Relaxed surfaces of Mo2GaZn3 (P63/mmc)

Miller indices refer to the conventional cell with roughly a = 4.9 Å, c = 8.0 Å. A slab's termination, or an adsorbate's site, needn't be the most stable one. Unless it was free, the lattice is the bulk crystal's, which may come from another functional.

A (10-10) slab (6 Ga, 12 Mo and 18 Zn atoms), relaxed in r2SCAN:
36
Lattice="4.8452 0 0 0 8.1668 0 0 0 27.1682" pbc="T T F"
Ga 0.76 4.499 7.542
Zn 1.035 7.089 7.58
Zn 3.603 6.083 7.82
Zn 0.139 1.911 8.378
Mo 2.671 0.475 8.898
Mo 2.649 3.379 8.894
Zn 2.163 6.006 9.766
Mo 4.689 4.444 10.123
Mo 4.712 7.652 10.072
Zn 1.18 1.949 10.65
Zn 3.725 1.957 10.848
Ga 2.31 4.013 11.481
Ga 2.334 8.064 11.477
Zn 3.585 6.043 12.123
Zn 1.1 6.05 12.164
Mo 4.768 0.402 12.886
Zn 2.321 1.953 12.93
Mo 4.779 3.516 12.876
Mo 2.345 4.485 14.247
Zn 4.743 6.037 14.202
Mo 2.356 7.599 14.256
Zn 1.162 1.96 15.01
Zn 3.522 1.967 14.969
Ga 4.756 3.981 15.655
Ga 4.733 8.096 15.651
Zn 1.302 6.041 16.285
Zn 3.602 6.032 16.483
Mo 2.266 0.36 17.01
Mo 2.289 3.569 17.06
Zn 4.586 1.923 17.366
Mo 0.248 4.558 18.235
Mo 0.225 7.463 18.239
Zn 2.56 5.994 18.754
Zn 1.179 2 19.313
Ga 3.182 0.416 19.592
Zn 3.457 3.005 19.552

A (10-10) slab (6 Ga, 12 Mo and 18 Zn atoms), relaxed in r2SCAN:
36
Lattice="4.8452 0 0 0 8.1668 0 0 0 25.8497" pbc="T T F"
Zn 2.423 6.125 7.048
Zn 1.136 2.042 7.716
Zn 3.709 2.042 7.716
Mo 0 4.654 7.723
Mo 0 7.596 7.723
Ga 2.423 0.041 8.539
Ga 2.423 4.042 8.539
Zn 1.229 6.125 9.548
Zn 3.616 6.125 9.548
Mo 0 0.417 10.067
Zn 2.423 2.042 10.06
Mo 0 3.666 10.067
Mo 2.423 4.572 11.547
Mo 2.423 7.678 11.547
Zn 0 6.125 11.555
Zn 1.251 2.042 12.143
Zn 3.594 2.042 12.143
Ga 0 0 12.925
Ga 0 4.083 12.925
Zn 1.251 6.125 13.707
Zn 3.594 6.125 13.707
Mo 2.423 0.489 14.303
Zn 0 2.042 14.295
Mo 2.423 3.594 14.303
Mo 0 4.5 15.783
Zn 2.423 6.125 15.789
Mo 0 7.75 15.783
Zn 1.229 2.042 16.301
Zn 3.616 2.042 16.301
Ga 2.423 4.125 17.31
Ga 2.423 8.126 17.31
Mo 0 0.571 18.127
Mo 0 3.513 18.127
Zn 1.136 6.125 18.133
Zn 3.709 6.125 18.133
Zn 2.423 2.042 18.802

A (11-20) slab (10 Ga, 20 Mo and 30 Zn atoms), relaxed in r2SCAN:
60
Lattice="8.1668 0 0 0 8.3921 0 0 0 26.7624" pbc="T T F"
Zn 2.042 6.833 7.247
Zn 2.042 4.053 7.394
Zn 2.042 1.549 7.997
Ga 0.016 8.326 8.234
Ga 4.068 8.326 8.234
Zn 6.125 6.811 8.456
Mo 4.39 2.582 8.833
Mo 7.861 2.582 8.833
Mo 0.374 5.681 8.862
Mo 3.709 5.681 8.862
Zn 6.125 4.526 8.99
Zn 6.125 0.638 9.575
Zn 2.042 3.454 9.703
Zn 2.042 7.788 9.729
Mo 0.48 1.441 10.871
Mo 3.604 1.441 10.871
Zn 6.125 2.735 10.944
Mo 4.56 6.959 10.899
Mo 7.691 6.959 10.899
Ga 4.123 4.203 10.996
Ga 8.127 4.203 10.996
Zn 2.042 5.651 10.999
Zn 6.125 0.676 12.051
Zn 2.042 7.685 12.144
Zn 2.042 3.476 12.23
Zn 6.125 4.947 12.162
Ga 0 0 13.381
Ga 4.083 0 13.381
Zn 2.042 1.435 13.393
Mo 4.593 2.809 13.366
Mo 7.657 2.809 13.366
Mo 0.51 5.583 13.396
Mo 3.574 5.583 13.396
Zn 6.125 6.957 13.37
Zn 6.125 4.916 14.532
Zn 6.125 0.707 14.618
Zn 2.042 3.445 14.6
Zn 2.042 7.716 14.711
Zn 6.125 2.741 15.763
Ga 0.04 4.189 15.766
Ga 4.044 4.189 15.766
Zn 2.042 5.657 15.818
Mo 0.476 1.433 15.864
Mo 3.607 1.433 15.864
Mo 4.563 6.951 15.891
Mo 7.687 6.951 15.891
Zn 6.125 0.605 17.033
Zn 6.125 4.938 17.06
Zn 2.042 7.754 17.187
Zn 2.042 3.866 17.773
Mo 4.458 2.712 17.9
Mo 7.793 2.712 17.9
Mo 0.306 5.81 17.929
Mo 3.777 5.81 17.929
Zn 2.042 1.581 18.307
Ga 4.099 0.066 18.529
Ga 8.151 0.066 18.529
Zn 6.125 6.843 18.766
Zn 6.125 4.339 19.369
Zn 6.125 1.559 19.516

A (0001) slab (4 Ga, 8 Mo and 12 Zn atoms), relaxed in r2SCAN with the first 8 atoms held:
24
Lattice="4.8452 0 0 -2.4226 4.1961 0 0 0 29.3541" pbc="T T F"
Ga 0 0 11.856
Mo 2.423 1.399 12.338
Zn 0 1.439 13.897
Zn -1.177 3.477 13.897
Zn 1.177 3.477 13.897
Mo 2.423 1.399 15.457
Ga 0 0 15.939
Mo 0 2.797 16.421
Ga 0 0 7.421
Mo 2.423 1.399 7.541
Mo 0 2.797 8.263
Zn 1.232 0.711 9.796
Zn 3.613 0.711 9.796
Zn 2.423 2.774 9.796
Mo 0 2.797 11.398
Zn 1.245 0.719 17.973
Zn 3.6 0.719 17.973
Zn 2.423 2.759 17.973
Mo 0 2.797 19.523
Ga 0 0 20.061
Mo 2.423 1.399 20.417
Zn 0 1.417 22.129
Zn -1.196 3.488 22.129
Zn 1.196 3.488 22.129

A (21-30) slab (14 Ga, 28 Mo and 42 Zn atoms), relaxed in r2SCAN:
84
Lattice="8.1668 0 0 0 12.8192 0 0 0 25.6817" pbc="T T F"
Zn 6.082 5.61 7.389
Zn 6.081 11.469 7.523
Ga 4.382 0.448 7.736
Zn 7.61 0.55 7.777
Zn 1.977 2.801 7.802
Zn 6.053 9.154 8.184
Mo 0.279 10.641 8.199
Mo 3.662 10.672 8.187
Zn 1.916 12.803 8.314
Ga 4.032 4.455 8.549
Zn 1.999 6.101 8.476
Ga 8.15 4.475 8.553
Zn 1.992 8.529 8.619
Zn 6.105 2.883 8.688
Mo 4.388 7.148 8.655
Mo 7.771 7.161 8.653
Mo 3.593 1.97 9.627
Mo 0.413 1.998 9.677
Zn 6.085 5.334 9.934
Mo 4.474 11.851 10.093
Mo 7.686 11.858 10.087
Zn 2.008 4.2 10.181
Zn 1.991 10.654 10.233
Zn 6.088 1.254 10.433
Ga 4.044 9.16 10.359
Ga 8.111 9.166 10.373
Zn 6.077 7.754 10.649
Zn 1.999 0.076 10.885
Mo 0.397 6.422 10.892
Mo 3.599 6.41 10.89
Mo 4.546 3.62 11.463
Mo 7.631 3.623 11.469
Zn 6.075 10.094 11.56
Zn 2 8.663 11.724
Zn 2.011 2.362 11.86
Ga 4.055 0.907 12.112
Ga 8.12 0.908 12.132
Zn 6.087 5.999 12.238
Zn 6.083 12.319 12.399
Zn 1.998 4.56 12.571
Mo 0.454 10.953 12.594
Mo 3.531 10.954 12.604
Zn 6.082 1.85 13.111
Mo 4.538 8.276 13.088
Mo 7.614 8.274 13.078
Zn 2 6.91 13.283
Zn 2.004 0.411 13.444
Ga 4.036 5.502 13.55
Ga 8.138 5.502 13.569
Zn 6.094 4.048 13.822
Zn 6.083 10.566 13.958
Zn 1.992 9.134 14.122
Mo 0.463 2.79 14.219
Mo 3.548 2.786 14.213
Mo 7.683 -0.001 14.792
Zn 6.083 6.333 14.797
Mo 4.481 12.807 14.79
Zn 1.994 11.475 15.033
Zn 2.005 5.156 15.249
Ga 4.027 10.063 15.309
Ga 8.128 10.068 15.323
Zn 6.075 8.574 15.449
Zn 6.091 2.21 15.501
Mo 0.39 7.377 15.589
Mo 3.603 7.371 15.594
Zn 2.001 1.075 15.748
Mo 4.497 4.412 16.005
Mo 7.676 4.44 16.054
Zn 2.022 3.527 16.994
Mo 0.304 12.081 17.026
Mo 3.687 12.067 17.028
Ga 4.066 1.935 17.129
Ga 8.115 1.955 17.133
Zn 6.076 10.699 17.063
Zn 6.083 0.308 17.206
Zn 5.999 6.426 17.368
Mo 4.362 8.588 17.482
Mo 7.745 8.557 17.495
Zn 1.969 10.075 17.498
Zn 6.06 3.609 17.879
Zn 3.526 5.86 17.905
Ga 0.299 5.962 17.945
Zn 1.997 7.76 18.159
Zn 1.999 0.8 18.293

A (11-22) slab (10 Ga, 20 Mo and 30 Zn atoms), relaxed in r2SCAN:
60
Lattice="8.3921 0 0 0 9.4959 0 0 0 24.9976" pbc="T T F"
Zn 1.451 5.081 7.326
Zn 7.646 4.419 7.93
Zn 3.61 4.721 8.038
Ga 4.039 2.121 8.135
Ga 0.018 6.923 8.11
Zn 4.622 9.211 8.129
Zn 1.09 9.474 8.154
Mo 6.793 1.775 8.423
Mo 5.685 6.527 8.435
Mo 1.429 2.677 8.797
Mo 2.709 7.205 8.798
Zn 6.965 8.765 8.984
Zn 5.629 3.986 9.231
Mo 2.74 0.651 10.178
Mo 1.492 5.381 10.206
Zn 7.721 3.568 10.298
Ga 8.38 1.005 10.374
Zn 3.51 3.338 10.386
Zn 0.641 8.068 10.389
Zn 4.958 8.281 10.358
Ga 4.205 5.743 10.459
Mo 5.64 1.487 10.564
Mo 6.916 6.243 10.584
Zn 1.438 2.799 11.503
Zn 2.75 7.586 11.483
Mo 5.562 4.14 12.267
Mo 7.065 8.888 12.306
Zn 3.478 2.176 12.469
Zn 7.649 2.168 12.489
Ga 0 4.552 12.499
Zn 0.743 6.935 12.508
Zn 4.915 6.927 12.529
Ga 4.196 9.299 12.499
Mo 1.327 0.216 12.692
Mo 2.83 4.963 12.731
Zn 5.642 1.517 13.515
Zn 6.955 6.304 13.495
Mo 1.476 2.86 14.413
Mo 2.752 7.616 14.434
Ga 4.187 3.36 14.539
Zn 3.434 0.822 14.64
Zn 7.751 1.035 14.608
Zn 4.882 5.765 14.612
Ga 0.012 8.098 14.624
Zn 0.671 5.535 14.699
Mo 6.9 3.722 14.791
Mo 5.653 8.452 14.82
Zn 2.764 5.117 15.766
Zn 1.428 0.338 16.014
Mo 5.683 1.898 16.199
Mo 6.963 6.426 16.201
Mo 2.707 2.576 16.563
Mo 1.599 7.328 16.574
Zn 7.302 9.125 16.843
Ga 8.374 2.181 16.887
Ga 4.353 6.982 16.863
Zn 3.77 9.387 16.868
Zn 4.782 4.382 16.96
Zn 0.746 4.684 17.068
Zn 6.941 4.022 17.671

A (11-21) slab (10 Ga, 20 Mo and 30 Zn atoms), relaxed in r2SCAN with the first 24 atoms held:
60
Lattice="8.3921 0 0 4.1961 8.5186 0 0 0 25.7826" pbc="T T F"
Mo 6.993 1.386 10.774
Ga 4.196 1.848 10.911
Mo 1.399 2.31 11.048
Zn 5.635 3.805 11.492
Zn 4.915 8.074 11.458
Zn 9.112 8.055 11.525
Mo 9.791 5.3 11.935
Ga 4.196 5.763 12.072
Mo 6.993 6.225 12.209
Zn 7.673 3.471 12.62
Zn 3.477 3.451 12.686
Zn 11.149 7.72 12.653
Mo 2.797 0.697 13.096
Ga 8.392 1.159 13.234
Mo 5.595 1.621 13.371
Zn 9.831 3.116 13.814
Zn 4.915 7.366 13.847
Zn 9.112 7.385 13.781
Mo 5.595 4.611 14.258
Ga 8.392 5.074 14.395
Mo 2.797 5.536 14.532
Zn 3.477 2.782 14.942
Zn 7.673 2.762 15.009
Zn 6.953 7.031 14.975
Ga 4.205 7.011 7.242
Mo 10.003 6.686 7.692
Zn 7.342 4.819 7.806
Zn 6.855 0.581 7.85
Zn 3.734 4.615 7.854
Mo 6.757 7.377 7.934
Ga 8.325 2.503 8.375
Zn 4.658 0.376 8.642
Mo 2.624 2.033 8.809
Zn 9.833 4.41 8.897
Mo 5.685 2.876 8.97
Zn 0.604 0.217 9.113
Mo 5.655 6.028 9.612
Ga 8.427 6.411 9.77
Mo 11.11 6.915 9.817
Zn 3.454 4.228 10.243
Zn 7.731 4.091 10.329
Zn 6.951 8.389 10.389
Ga 4.228 0.532 15.513
Mo 11.127 8.511 15.49
Mo 1.45 0.894 15.644
Zn 9.206 6.627 16.19
Zn 4.793 6.712 16.154
Zn 5.662 2.525 16.252
Mo 9.716 3.942 16.488
Mo 7.002 4.9 16.609
Ga 4.102 4.397 16.86
Mo 6.932 8.029 17.428
Mo 5.776 0.172 17.645
Zn 7.687 2.335 17.557
Zn 3.746 1.983 17.713
Zn 11.054 6.219 17.79
Ga 4.192 8.364 18.088
Zn 1.513 1.837 18.3
Zn 8.567 6.043 18.443
Zn 5.623 6.049 18.515

A (10-13) slab (10 Ga, 20 Mo and 30 Zn atoms), relaxed in r2SCAN with the first 24 atoms held:
60
Lattice="4.8452 0 0 2.4226 15.0053 0 0 0 25.4258" pbc="T T F"
Zn 2.423 12.506 10.86
Ga 2.423 0.925 11.072
Zn 4.845 4.349 11.285
Mo 2.423 8.103 11.858
Zn 3.669 10.695 12.035
Zn 6.022 10.695 12.035
Mo 4.845 0.014 12.238
Ga 4.845 6.667 12.214
Mo 4.845 13.321 12.19
Zn 1.177 2.639 12.394
Zn 3.669 2.639 12.394
Mo 2.423 5.232 12.571
Zn 4.845 8.986 13.144
Ga 2.423 12.41 13.356
Zn 2.423 0.829 13.568
Mo 4.845 4.583 14.141
Zn 1.246 7.175 14.319
Zn 3.599 7.175 14.319
Ga 2.423 3.147 14.498
Mo 2.423 9.801 14.474
Mo 4.845 11.499 14.522
Zn 3.669 14.125 14.677
Zn 6.022 14.125 14.677
Mo 4.845 1.711 14.855
Zn 1.211 2.776 7.143
Zn 3.634 2.776 7.143
Ga 4.845 13.568 7.501
Zn 3.661 9.881 7.609
Zn 6.029 9.881 7.609
Mo 4.845 0.233 7.68
Mo 2.423 5.205 7.962
Mo 4.845 7.231 8.047
Mo 2.423 12.311 8.221
Zn 2.423 1.09 8.452
Ga 4.845 4.459 8.603
Zn 2.423 7.88 8.676
Mo 4.845 11.634 9.512
Mo 4.845 1.763 9.795
Zn 3.631 14.206 9.782
Zn 6.06 14.206 9.782
Mo 2.423 3.651 9.892
Ga 2.423 10.117 9.908
Mo 4.845 8.687 10.1
Zn 1.26 6.206 10.164
Zn 3.585 6.206 10.164
Zn 2.423 5.403 15.38
Ga 4.845 8.971 15.634
Zn 2.423 12.114 15.933
Mo 2.423 1.04 16.282
Mo 4.845 6.234 16.572
Mo 2.423 8.085 16.623
Mo 4.845 12.977 16.713
Zn 1.195 3.65 16.804
Zn 3.65 3.65 16.804
Ga 2.423 14.358 17.041
Zn 3.638 10.532 17.365
Zn 6.052 10.532 17.365
Zn 4.845 1.652 17.588
Ga 2.423 5.789 17.812
Zn 4.845 8.355 18.065

A (10-12) slab (16 Ga, 32 Mo and 48 Zn atoms), relaxed in r2SCAN with the first 36 atoms held:
96
Lattice="9.6904 0 0 0 11.71 0 0 0 26.2857" pbc="T T F"
Zn 1.177 10.642 11.178
Zn 3.669 10.642 11.178
Zn 6.022 10.642 11.178
Zn 8.514 10.642 11.178
Mo 0 8.037 11.537
Mo 4.845 8.037 11.537
Mo 2.423 6.362 11.822
Mo 7.268 6.362 11.822
Zn 1.246 3.756 12.181
Zn 3.599 3.756 12.181
Zn 6.091 3.756 12.181
Zn 8.444 3.756 12.181
Mo 0 1.179 12.513
Mo 4.845 1.179 12.513
Zn 2.423 9.096 12.683
Zn 7.268 9.096 12.683
Ga 0 5.696 13.143
Ga 4.845 5.696 13.143
Ga 2.423 11.551 13.143
Ga 7.268 11.551 13.143
Zn 2.423 2.296 13.603
Zn 7.268 2.296 13.603
Mo 0 10.212 13.773
Mo 4.845 10.212 13.773
Zn 1.246 7.635 14.104
Zn 3.599 7.635 14.104
Zn 6.091 7.635 14.104
Zn 8.444 7.635 14.104
Mo 2.423 5.03 14.464
Mo 7.268 5.03 14.464
Mo 0 3.355 14.748
Mo 4.845 3.355 14.748
Zn 1.177 0.749 15.108
Zn 3.669 0.749 15.108
Zn 6.022 0.749 15.108
Zn 8.514 0.749 15.108
Ga 2.307 4.911 7.122
Ga 0.093 11.347 7.406
Zn 7.112 8.653 7.698
Zn 2.359 8.926 7.657
Zn 0.848 6.933 7.844
Zn 3.864 6.961 7.852
Zn 1.246 1.934 7.969
Zn 3.624 1.851 8.033
Zn 8.434 1.894 8.032
Zn 6.095 2.167 8.057
Mo 9.669 4.34 8.195
Mo 4.588 4.361 8.215
Mo 7.437 10.971 8.815
Zn 6.016 6.58 8.949
Mo 2.407 11.177 8.89
Zn 8.445 6.644 9.008
Mo 4.798 9.318 9.079
Mo 9.629 9.349 9.086
Zn 4.957 0.248 9.401
Mo 2.454 4.034 9.623
Mo 7.308 4.12 9.626
Zn 0.005 0.449 9.784
Ga 2.395 8.456 10.144
Ga 0.009 2.826 10.245
Ga 7.234 8.541 10.225
Ga 4.853 2.707 10.261
Zn 0.22 5.494 10.539
Zn 4.665 5.464 10.588
Mo 2.441 1.461 10.79
Mo 7.265 1.5 10.79
Mo 2.419 9.892 15.496
Mo 7.286 9.93 15.496
Zn 5.065 5.898 15.747
Zn 9.51 5.927 15.698
Ga 4.854 8.565 16.041
Ga 0.008 8.684 16.025
Ga 2.389 2.85 16.061
Ga 7.24 2.936 16.141
Zn 4.85 10.942 16.502
Mo 2.462 7.272 16.66
Mo 7.3 7.358 16.663
Zn 0.111 11.144 16.885
Mo 4.784 2.043 17.199
Mo 9.643 2.073 17.206
Zn 3.599 4.748 17.278
Zn 1.171 4.811 17.336
Mo 7.253 0.214 17.396
Mo 2.592 0.421 17.47
Mo 9.433 7.031 18.071
Mo 4.824 7.052 18.09
Zn 1.25 9.225 18.228
Zn 3.589 9.497 18.254
Zn 6.091 9.457 18.316
Zn 8.469 9.54 18.252
Zn 8.709 4.43 18.434
Zn 5.693 4.459 18.442
Zn 7.205 2.465 18.629
Zn 2.266 2.738 18.588
Ga 4.938 0.044 18.88
Ga 7.152 6.48 19.163

A (11-23) slab (12 Ga, 24 Mo and 36 Zn atoms), relaxed in r2SCAN with the first 29 atoms held:
72
Lattice="8.3921 0 0 4.1961 10.9324 0 0 0 25.3325" pbc="T T F"
Mo 5.595 9.511 10.804
Zn 3.477 0.572 10.909
Zn 2.757 6.016 10.935
Zn 7.673 0.526 10.961
Mo 5.595 2.52 11.067
Ga 8.392 2.88 11.388
Mo 2.797 3.24 11.708
Zn 9.112 5.233 11.814
Zn 9.831 10.676 11.84
Zn 4.915 5.187 11.866
Mo 6.993 7.181 11.972
Ga 4.196 7.541 12.293
Mo 9.791 7.901 12.613
Zn 6.953 4.405 12.745
Zn 11.869 9.894 12.719
Zn 7.673 9.848 12.771
Mo 1.399 0.909 12.877
Ga 4.196 1.269 13.198
Mo 6.993 1.629 13.518
Zn 4.915 3.623 13.624
Zn 9.112 3.577 13.676
Zn 5.635 9.066 13.65
Mo 2.797 5.57 13.782
Ga 8.392 5.93 14.102
Mo 5.595 6.29 14.423
Zn 7.673 8.284 14.529
Zn 2.757 2.794 14.555
Zn 3.477 8.238 14.581
Mo 9.791 10.231 14.687
Zn 3.333 4.023 7.243
Zn 8.551 10.09 7.159
Zn 7.726 4.023 7.36
Ga 8.947 6.133 7.416
Zn 7.111 7.854 7.563
Zn 10.451 8.663 7.69
Zn 5.546 2.79 7.783
Mo 5.599 5.58 7.822
Zn 4.681 8.293 7.831
Mo 2.998 6.339 8.407
Ga 12.347 10.641 8.508
Zn 3.454 1.808 8.643
Mo 6.523 10.194 8.716
Zn 7.556 2.193 8.996
Mo 5.631 0.167 9.182
Mo 9.791 4.184 9.338
Ga 4.18 4.258 9.633
Zn 1.421 1.442 9.906
Mo 6.881 4.843 9.891
Zn 8.999 6.755 9.92
Zn 5.19 7.019 9.956
Mo 11.157 8.729 10.267
Ga 8.334 9.061 10.289
Ga 4.176 10.64 15.044
Mo 2.812 0.143 15.362
Zn 5.18 1.862 15.531
Zn 8.955 2.017 15.488
Mo 6.921 3.946 15.621
Zn 9.799 7.391 15.614
Mo 9.815 4.611 16.015
Ga 4.084 4.467 16.057
Mo 5.598 8.477 16.268
Zn 7.659 6.479 16.558
Zn 3.459 6.885 16.714
Mo 10.965 9.536 16.771
Ga 8.223 9.063 16.921
Mo 2.782 2.297 17.043
Zn 1.048 0.087 17.401
Zn 4.767 0.453 17.47
Zn 5.561 5.963 17.508
Mo 5.862 3.324 17.637
Ga 8.614 3.022 17.819
Zn 7.135 0.958 17.915

A (20-21) slab (12 Ga, 24 Mo and 36 Zn atoms), relaxed in r2SCAN with the first 26 atoms held:
72
Lattice="4.8452 0 0 2.4226 16.864 0 0 0 26.3136" pbc="T T F"
Ga 2.423 2.911 10.895
Mo 2.423 15.939 11.354
Zn 3.669 9.022 11.723
Zn 6.022 9.022 11.723
Mo 4.845 11.636 11.693
Zn 2.423 0.575 11.781
Ga 2.423 6.866 11.911
Zn 2.423 13.156 12.042
Mo 4.845 2.096 12.13
Zn 1.177 4.709 12.1
Zn 3.669 4.709 12.1
Mo 4.845 14.657 12.469
Ga 2.423 10.821 12.927
Mo 4.845 6.985 13.386
Mo 2.423 2.682 13.725
Zn 1.246 0.068 13.755
Zn 3.599 0.068 13.755
Zn 2.423 8.485 13.813
Ga 2.423 14.776 13.944
Zn 4.845 4.202 14.074
Zn 3.669 12.619 14.132
Zn 6.022 12.619 14.132
Mo 4.845 10.006 14.162
Mo 2.423 5.703 14.501
Ga 4.845 1.867 14.96
Mo 4.845 14.895 15.418
Zn 4.845 1.623 7.502
Zn 3.573 9.97 7.494
Zn 6.117 9.97 7.494
Mo 2.423 0.163 7.628
Zn 4.845 14.351 7.632
Zn 1.201 5.556 7.824
Zn 3.644 5.556 7.824
Ga 4.845 7.782 7.863
Mo 2.423 12.513 7.96
Mo 2.423 3.091 8.278
Mo 2.423 15.78 8.489
Ga 4.845 11.9 8.643
Mo 2.423 7.988 9.423
Mo 4.845 3.698 9.618
Zn 1.152 1.137 9.704
Zn 3.693 1.137 9.704
Zn 4.845 9.534 9.7
Zn 2.423 5.307 9.92
Ga 4.845 15.805 9.911
Mo 2.423 11.106 10.009
Zn 3.622 13.664 10.052
Zn 6.068 13.664 10.052
Mo 4.845 6.748 10.443
Zn 1.219 7.978 15.786
Zn 3.626 7.978 15.786
Mo 2.423 10.527 15.841
Ga 4.845 5.831 15.939
Zn 2.423 16.395 15.953
Mo 2.423 1.049 16.055
Zn 4.845 12.096 16.15
Zn 1.277 3.628 16.202
Zn 3.568 3.628 16.202
Mo 2.423 13.7 16.465
Ga 4.845 9.738 17.202
Mo 2.423 5.918 17.361
Mo 4.845 1.736 17.686
Mo 2.423 9.111 17.879
Ga 4.845 13.78 18
Zn 3.621 15.933 18.015
Zn 6.069 15.933 18.015
Mo 4.845 4.661 18.24
Zn 4.845 7.316 18.202
Zn 3.57 11.629 18.375
Zn 6.121 11.629 18.375
Zn 2.423 3.508 18.601
Ga 2.423 1.127 18.761
